Relaxed crystal structures

Gd15Cu16SbO48 (Cm), relaxed in HSE06:
{"group": "Cm", "cell": {"a": 15.273, "b": 15.02, "c": 10.485, "beta": 132.82}, "sites": [["Gd", "2a", 0, 0, 0], ["Gd", "2a", 0.0003, 0, 0.4937], ["Gd", "2a", 0.2487, 0, 0.0115], ["Gd", "2a", 0.497, 0, 0.483], ["Gd", "2a", 0.5037, 0, 0.0021], ["Gd", "2a", 0.7505, 0, 0.5132], ["Gd", "2a", 0.7512, 0, 0.0074], ["Gd", "4b", 0.1791, 0.2504, 0.9233], ["Gd", "4b", 0.1786, 0.2517, 0.4196], ["Gd", "4b", 0.4278, 0.2554, 0.944], ["Gd", "4b", 0.4295, 0.2519, 0.4386], ["Cu", "4b", 0.2092, 0.3736, 0.7089], ["Cu", "4b", 0.2153, 0.1262, 0.2246], ["Cu", "4b", 0.2154, 0.3761, 0.2168], ["Cu", "4b", 0.219, 0.1229, 0.7214], ["Cu", "4b", 0.4634, 0.126, 0.215], ["Cu", "4b", 0.4634, 0.1268, 0.7135], ["Cu", "4b", 0.4651, 0.3763, 0.218], ["Cu", "4b", 0.4652, 0.376, 0.7192], ["Sb", "2a", 0.259, 0, 0.5328], ["O", "2a", 0.2013, 0, 0.7576], ["O", "2a", 0.2045, 0, 0.2944], ["O", "2a", 0.4277, 0, 0.6287], ["O", "2a", 0.4495, 0, 0.1573], ["O", "2a", 0.6953, 0, 0.741], ["O", "2a", 0.7012, 0, 0.2522], ["O", "2a", 0.9479, 0, 0.1539], ["O", "2a", 0.9522, 0, 0.6572], ["O", "4b", 0.0601, 0.3509, 0.6586], ["O", "4b", 0.061, 0.3519, 0.1577], ["O", "4b", 0.0662, 0.1478, 0.6641], ["O", "4b", 0.0661, 0.1504, 0.1669], ["O", "4b", 0.1119, 0.399, 0.4587], ["O", "4b", 0.1126, 0.4008, 0.9611], ["O", "4b", 0.1149, 0.0979, 0.9728], ["O", "4b", 0.1415, 0.0886, 0.4843], ["O", "4b", 0.2281, 0.2473, 0.678], ["O", "4b", 0.2285, 0.2505, 0.1842], ["O", "4b", 0.3013, 0.3502, 0.9483], ["O", "4b", 0.3152, 0.3529, 0.4702], ["O", "4b", 0.3159, 0.1511, 0.9683], ["O", "4b", 0.3178, 0.1554, 0.4715], ["O", "4b", 0.3591, 0.0894, 0.7533], ["O", "4b", 0.3613, 0.1001, 0.2663], ["O", "4b", 0.3645, 0.4, 0.7698], ["O", "4b", 0.3655, 0.3994, 0.272], ["O", "4b", 0.4789, 0.2501, 0.7815], ["O", "4b", 0.4789, 0.2516, 0.2776]]}

GdCuO3 (Pnma), relaxed in HSE06:
{"group": "Pnma", "cell": {"a": 6.413, "b": 6.951, "c": 5.275}, "sites": [["Gd", "4c", 0.107, 0.25, 0.9781], ["Cu", "4b", 0, 0, 0.5], ["O", "4c", 0.4578, 0.25, 0.1155], ["O", "8d", 0.3534, 0.0483, 0.7132]]}

Gd15Cu16ScO48 (R3), relaxed in HSE06:
{"group": "R3", "cell": {"a": 10.826, "c": 25.605}, "sites": [["Gd", "3a", 0, 0, 0], ["Gd", "3a", 0, 0, 0.2448], ["Gd", "3a", 0, 0, 0.5005], ["Gd", "9b", 0.0062, 0.5053, 0.4965], ["Gd", "9b", 0.0077, 0.5038, 0.9968], ["Gd", "9b", 0.1682, 0.3374, 0.0825], ["Gd", "9b", 0.1679, 0.8276, 0.583], ["Cu", "3a", 0, 0, 0.1236], ["Cu", "3a", 0, 0, 0.3733], ["Cu", "3a", 0, 0, 0.6203], ["Cu", "3a", 0, 0, 0.8747], ["Cu", "9b", 0.0002, 0.4988, 0.8726], ["Cu", "9b", 0.0044, 0.5024, 0.3744], ["Cu", "9b", 0.1667, 0.8332, 0.9575], ["Cu", "9b", 0.1682, 0.8299, 0.4568], ["Sc", "3a", 0, 0, 0.7284], ["O", "9b", 0.0072, 0.7122, 0.752], ["O", "9b", 0.0071, 0.7146, 0.2513], ["O", "9b", 0.0349, 0.8754, 0.6661], ["O", "9b", 0.0373, 0.8742, 0.1667], ["O", "9b", 0.0427, 0.3729, 0.6655], ["O", "9b", 0.0436, 0.3698, 0.1601], ["O", "9b", 0.0464, 0.1656, 0.9177], ["O", "9b", 0.0508, 0.1742, 0.4124], ["O", "9b", 0.1223, 0.4554, 0.9152], ["O", "9b", 0.1228, 0.6685, 0.6659], ["O", "9b", 0.1251, 0.6678, 0.164], ["O", "9b", 0.1454, 0.4782, 0.4157], ["O", "9b", 0.1634, 0.0353, 0.5788], ["O", "9b", 0.1677, 0.0406, 0.0817], ["O", "9b", 0.168, 0.1197, 0.3324], ["O", "9b", 0.18, 0.1272, 0.8399]]}

LaGd15Cu16O48 (R32), relaxed in r2SCAN+U:
{"group": "R32", "cell": {"a": 10.908, "c": 25.437}, "sites": [["La", "3a", 0, 0, 0], ["Gd", "3b", 0, 0, 0.5], ["Gd", "6c", 0, 0, 0.2503], ["Gd", "9d", 0.5004, 0, 0], ["Gd", "9e", 0.5, 0, 0.5], ["Gd", "18f", 0.0008, 0.5003, 0.2495], ["Cu", "6c", 0, 0, 0.1256], ["Cu", "6c", 0, 0, 0.3749], ["Cu", "18f", 0.0001, 0.5001, 0.125], ["Cu", "18f", 0.0016, 0.5006, 0.3753], ["O", "9d", 0.2167, 0, 0], ["O", "9d", 0.7107, 0, 0], ["O", "9e", 0.2087, 0, 0.5], ["O", "9e", 0.7093, 0, 0.5], ["O", "18f", 0.0004, 0.2909, 0.7507], ["O", "18f", 0.0017, 0.7919, 0.2506], ["O", "18f", 0.0417, 0.1656, 0.6669], ["O", "18f", 0.0423, 0.8759, 0.4166], ["O", "18f", 0.0425, 0.1666, 0.167], ["O", "18f", 0.0437, 0.8741, 0.9151]]}

Gd15YCu16O48 (R3), relaxed in HSE06:
{"group": "R3", "cell": {"a": 10.858, "c": 25.443}, "sites": [["Gd", "3a", 0, 0, 0], ["Gd", "3a", 0, 0, 0.2492], ["Gd", "3a", 0, 0, 0.5006], ["Gd", "9b", 0.0013, 0.5009, 0.4991], ["Gd", "9b", 0.0014, 0.5006, 0.9994], ["Gd", "9b", 0.1669, 0.3341, 0.0832], ["Gd", "9b", 0.1673, 0.8321, 0.5827], ["Y", "3a", 0, 0, 0.7466], ["Cu", "3a", 0, 0, 0.1252], ["Cu", "3a", 0, 0, 0.3752], ["Cu", "3a", 0, 0, 0.6251], ["Cu", "3a", 0, 0, 0.8751], ["Cu", "9b", 0, 0.5001, 0.6253], ["Cu", "9b", 0.0001, 0.4998, 0.8751], ["Cu", "9b", 0.0008, 0.5005, 0.3753], ["Cu", "9b", 0.1669, 0.833, 0.4584], ["O", "9b", 0.0004, 0.2095, 0.2505], ["O", "9b", 0.0008, 0.206, 0.7507], ["O", "9b", 0.0007, 0.7914, 0.5005], ["O", "9b", 0.0016, 0.7095, 0.7511], ["O", "9b", 0.0019, 0.7102, 0.2511], ["O", "9b", 0.0398, 0.8761, 0.6681], ["O", "9b", 0.0413, 0.8754, 0.1673], ["O", "9b", 0.0425, 0.3753, 0.667], ["O", "9b", 0.0434, 0.1665, 0.9171], ["O", "9b", 0.0427, 0.3749, 0.1662], ["O", "9b", 0.0436, 0.1677, 0.4165], ["O", "9b", 0.124, 0.6667, 0.6671], ["O", "9b", 0.1662, 0.0408, 0.5834], ["O", "9b", 0.1671, 0.0421, 0.0837], ["O", "9b", 0.1673, 0.1237, 0.3338], ["O", "9b", 0.1688, 0.1245, 0.8347]]}

Gd15LuCu16O48 (R3), relaxed in HSE06:
{"group": "R3", "cell": {"a": 10.849, "c": 25.522}, "sites": [["Gd", "3a", 0, 0, 0], ["Gd", "3a", 0, 0, 0.2459], ["Gd", "3a", 0, 0, 0.5009], ["Gd", "9b", 0.0046, 0.5029, 0.4969], ["Gd", "9b", 0.0054, 0.5025, 0.9973], ["Gd", "9b", 0.1681, 0.3365, 0.0827], ["Gd", "9b", 0.1681, 0.8295, 0.5823], ["Lu", "3a", 0, 0, 0.7375], ["Cu", "3a", 0, 0, 0.124], ["Cu", "3a", 0, 0, 0.3739], ["Cu", "3a", 0, 0, 0.6225], ["Cu", "3a", 0, 0, 0.8744], ["Cu", "9b", 0.0001, 0.4996, 0.8737], ["Cu", "9b", 0.0016, 0.501, 0.3744], ["Cu", "9b", 0.1673, 0.8323, 0.4574], ["Cu", "9b", 0.1667, 0.8332, 0.9576], ["O", "9b", 0.0005, 0.2101, 0.2493], ["O", "9b", 0.0014, 0.2016, 0.7501], ["O", "9b", 0.0047, 0.7114, 0.7514], ["O", "9b", 0.0055, 0.7126, 0.2514], ["O", "9b", 0.0366, 0.8753, 0.6672], ["O", "9b", 0.0383, 0.8741, 0.1668], ["O", "9b", 0.0431, 0.3739, 0.6653], ["O", "9b", 0.0443, 0.3726, 0.1629], ["O", "9b", 0.0457, 0.1667, 0.9166], ["O", "9b", 0.0474, 0.1707, 0.4141], ["O", "9b", 0.1236, 0.6674, 0.6661], ["O", "9b", 0.1246, 0.6669, 0.1654], ["O", "9b", 0.1644, 0.0374, 0.5808], ["O", "9b", 0.1665, 0.0403, 0.0821], ["O", "9b", 0.1683, 0.1216, 0.3331], ["O", "9b", 0.175, 0.1257, 0.837]]}

Gd15Cu16VO48 (R3), relaxed in HSE06:
{"group": "R3", "cell": {"a": 10.821, "c": 25.944}, "sites": [["Gd", "3a", 0, 0, 0], ["Gd", "3a", 0, 0, 0.2385], ["Gd", "3a", 0, 0, 0.5008], ["Gd", "9b", 0.0026, 0.5063, 0.4976], ["Gd", "9b", 0.0133, 0.5087, 0.9889], ["Gd", "9b", 0.1668, 0.8232, 0.584], ["Gd", "9b", 0.1705, 0.3431, 0.0779], ["Cu", "3a", 0, 0, 0.1183], ["Cu", "3a", 0, 0, 0.3682], ["Cu", "3a", 0, 0, 0.6158], ["Cu", "3a", 0, 0, 0.8717], ["Cu", "9b", 0.003, 0.5008, 0.3724], ["Cu", "9b", 0.1615, 0.3336, 0.1997], ["Cu", "9b", 0.1607, 0.8189, 0.4536], ["Cu", "9b", 0.1622, 0.3335, 0.9533], ["V", "3a", 0, 0, 0.7206], ["O", "9b", 0.008, 0.7189, 0.2462], ["O", "9b", 0.0089, 0.7898, 0.9941], ["O", "9b", 0.025, 0.7174, 0.7546], ["O", "9b", 0.0297, 0.8745, 0.6623], ["O", "9b", 0.0383, 0.8783, 0.1636], ["O", "9b", 0.0396, 0.3659, 0.1505], ["O", "9b", 0.0433, 0.3643, 0.6598], ["O", "9b", 0.0469, 0.1659, 0.9142], ["O", "9b", 0.0661, 0.1872, 0.4038], ["O", "9b", 0.1205, 0.4528, 0.9092], ["O", "9b", 0.1317, 0.6742, 0.1574], ["O", "9b", 0.155, 0.0171, 0.7454], ["O", "9b", 0.1605, 0.0309, 0.0744], ["O", "9b", 0.1622, 0.0308, 0.5729], ["O", "9b", 0.1669, 0.1114, 0.3266], ["O", "9b", 0.1876, 0.1325, 0.8406]]}
